Relaxed structures: ZrSSe on PtTeSe

In the stack, the two sheets are strained by up to about 3% to share a cell.

The stack (Pt7S7Se14Te7Zr7), relaxed in r2SCAN+rVV10:
42
Lattice="10.0127 0 0 5.0063 8.6712 0 0 0 23.1084" pbc="T T F"
Te 2.146 0.413 6.972
Te 8.581 1.653 6.972
Te 5.006 2.89 6.974
Te 11.442 4.128 6.969
Te 7.867 5.369 6.971
Te 4.291 6.606 6.972
Te 10.73 7.846 6.972
Pt 10.011 0.001 8.419
Pt 6.437 1.239 8.423
Pt 2.86 2.477 8.421
Pt 9.296 3.717 8.421
Pt 5.721 4.954 8.421
Pt 12.158 6.192 8.42
Pt 8.585 7.433 8.42
Se 10.721 2.068 9.75
Se 6.442 7.022 9.741
Se 12.871 8.25 9.75
Se 4.289 0.829 9.756
Se 7.155 3.304 9.758
Se 3.577 4.54 9.755
Se 10.015 5.781 9.759
Se 8.179 0.59 13.127
Se 1.746 1.821 13.126
Se 5.315 3.061 13.116
Se 8.894 4.298 13.117
Se 12.464 5.541 13.118
Se 6.028 6.774 13.138
Se 9.608 8.01 13.119
Zr 0.31 0.171 14.718
Zr 3.886 1.41 14.723
Zr 7.462 2.65 14.725
Zr 11.037 3.885 14.721
Zr 4.6 5.124 14.721
Zr 8.178 6.365 14.721
Zr 11.753 7.601 14.721
S 6.03 0.997 16.085
S 9.608 2.236 16.089
S 3.171 3.473 16.088
S 6.748 4.711 16.088
S 10.323 5.949 16.089
S 13.897 7.189 16.086
S 7.464 8.429 16.087
